Relaxed point defects in Ir2CdSe4 (Fd-3m)

Each is one defect in a periodic cell, named by the atoms that it adds and removes. Nearby atoms may have rearranged, and its site needn't be the most stable one. Unless it was free, the lattice is the bulk crystal's, which may come from another functional.

One interstitial H atom (Cd8HIr16Se32, charge +1), loosely relaxed in r2SCAN:
57
Lattice="0 10.727 0 -10.727 0 0 0 0 10.727" pbc="T T T"
Se -8.237 0.159 0.158
Se -10.522 2.494 0.174
Se -2.883 5.547 0.172
Se -5.174 7.839 0.171
Cd -4.025 1.313 1.312
Cd -9.377 6.709 1.288
Se -8.091 2.419 2.421
Se -10.533 0.179 2.492
Se -5.182 5.542 2.462
Se -2.884 7.838 2.473
Ir -10.672 2.713 2.704
Ir -2.702 5.351 2.663
Ir -5.366 8.026 2.663
Ir -8.036 10.687 2.661
Se -2.468 2.862 2.863
Se -0.233 5.236 2.863
Se -7.853 8.21 2.857
Se -5.548 10.511 2.857
H -9.432 3.496 3.345
Cd -1.357 9.369 4.02
Cd -6.644 4.049 4.054
Se -0.221 2.872 5.218
Se -2.52 5.163 5.165
Se -5.562 8.216 5.155
Se -7.853 10.509 5.153
Ir -8.052 8.025 5.345
Ir -5.368 10.703 5.347
Ir -2.692 2.665 5.352
Ir -0.029 5.366 5.36
Se -2.88 0.176 5.544
Se -5.173 2.46 5.543
Se -8.259 5.539 5.536
Se -10.541 7.848 5.546
Cd -9.379 1.299 6.706
Cd -4.034 6.705 6.705
Se -5.175 0.172 7.84
Se -2.881 2.474 7.838
Se -10.544 5.547 7.846
Se -8.241 7.834 7.834
Ir -5.364 2.665 8.023
Ir -8.053 5.345 8.023
Ir -0.002 8.038 8.035
Ir -2.685 10.715 8.033
Se -7.851 2.859 8.21
Se -5.559 5.158 8.21
Se -2.491 8.228 8.225
Se -0.196 10.526 8.231
Cd -1.356 4.022 9.365
Cd -6.698 9.359 9.354
Se -5.545 2.863 10.508
Se -7.853 5.151 10.509
Se -0.199 8.239 10.522
Se -2.491 10.522 10.521
Ir -0.004 0 10.723
Ir -8.03 2.66 10.689
Ir -5.369 5.35 10.702
Ir -2.686 8.034 10.713

One interstitial H atom (Cd8HIr16Se32, charge -1), loosely relaxed in r2SCAN:
57
Lattice="0 10.727 0 -10.727 0 0 0 0 10.727" pbc="T T T"
Se -8.168 0.173 0.175
Se -10.442 2.455 0.17
Se -2.874 5.557 0.203
Se -5.132 7.888 0.16
Cd -3.941 1.267 1.267
Cd -9.421 6.618 1.382
Se -10.453 0.167 2.456
Se -8.048 2.472 2.484
H -1.458 2.462 2.456
Se -5.221 5.687 2.466
Se -2.822 7.907 2.47
Ir -10.634 2.628 2.624
Ir -2.772 5.41 2.698
Ir -5.335 8.108 2.65
Ir -7.989 10.702 2.663
Se -0.287 5.071 2.824
Se -7.835 8.219 2.837
Se -5.511 10.574 2.882
Se -3.47 3.071 3.053
Cd -6.503 3.947 3.948
Cd -1.289 9.44 4.007
Se -0.294 2.83 5.064
Se -5.543 8.234 5.143
Se -2.509 5.193 5.188
Se -7.851 10.51 5.16
Ir -0.016 5.316 5.314
Ir -8.031 8.006 5.326
Ir -2.781 2.703 5.401
Ir -5.362 10.718 5.391
Se -8.217 5.492 5.49
Se -10.52 7.812 5.511
Se -2.878 0.209 5.551
Se -5.223 2.46 5.688
Cd -9.424 1.388 6.615
Cd -4.038 6.711 6.706
Se -10.524 5.511 7.814
Se -8.217 7.808 7.81
Se -5.137 0.161 7.889
Se -2.82 2.473 7.901
Ir -8.032 5.326 8.008
Ir -10.699 8.008 8.005
Ir -2.637 10.708 8.036
Ir -5.335 2.653 8.104
Se -7.833 2.837 8.219
Se -5.539 5.149 8.227
Se -2.459 8.216 8.212
Se -0.138 10.511 8.191
Cd -6.702 9.349 9.348
Cd -1.286 4.01 9.438
Se -7.844 5.155 10.514
Se -0.14 8.198 10.505
Se -2.404 10.51 10.506
Se -5.501 2.889 10.564
Ir -7.976 2.661 10.711
Ir -5.356 5.392 10.716
Ir -2.636 8.04 10.705
Ir -10.654 10.694 10.691

One interstitial H atom (Cd8HIr16Se32, atomic moments summing to 0.8 μB), loosely relaxed in r2SCAN:
57
Lattice="0 10.727 0 -10.727 0 0 0 0 10.727" pbc="T T T"
Se -8.185 0.173 0.17
Se -10.457 2.47 0.169
Se -2.867 5.559 0.192
Se -5.148 7.862 0.183
Cd -4.113 1.227 1.225
Cd -9.406 6.658 1.356
H -1.471 2.378 2.411
Se -10.46 0.167 2.471
Se -8.085 2.458 2.465
Se -5.198 5.593 2.478
Se -2.841 7.87 2.484
Ir -10.61 2.647 2.64
Ir -2.727 5.382 2.688
Ir -5.347 8.05 2.676
Ir -7.992 10.698 2.664
Se -0.232 5.114 2.841
Se -7.84 8.21 2.858
Se -5.524 10.515 2.883
Se -3.054 2.965 2.955
Cd -6.649 4.018 4.019
Cd -1.299 9.413 4.013
Se -0.237 2.847 5.104
Se -2.496 5.19 5.184
Se -5.549 8.227 5.167
Se -7.847 10.517 5.161
Ir -0.009 5.338 5.337
Ir -8.038 8.024 5.347
Ir -2.734 2.694 5.376
Ir -5.358 10.716 5.375
Se -2.872 0.199 5.55
Se -8.239 5.531 5.527
Se -10.527 7.831 5.534
Se -5.199 2.472 5.596
Cd -9.409 1.361 6.653
Cd -4.021 6.716 6.714
Se -10.53 5.537 7.833
Se -8.224 7.831 7.833
Se -5.151 0.184 7.866
Se -2.839 2.485 7.868
Ir -5.347 2.68 8.047
Ir -8.038 5.344 8.022
Ir -10.708 8.031 8.024
Ir -2.655 10.721 8.038
Se -7.839 2.857 8.212
Se -5.546 5.173 8.222
Se -2.468 8.233 8.229
Se -0.159 10.526 8.213
Cd -1.298 4.018 9.409
Cd -6.688 9.358 9.356
Se -5.522 2.889 10.508
Se -7.842 5.162 10.517
Se -0.163 8.219 10.518
Se -2.435 10.528 10.522
Ir -7.988 2.668 10.702
Ir -5.352 5.373 10.716
Ir -2.655 8.047 10.719
Ir -10.674 10.71 10.708
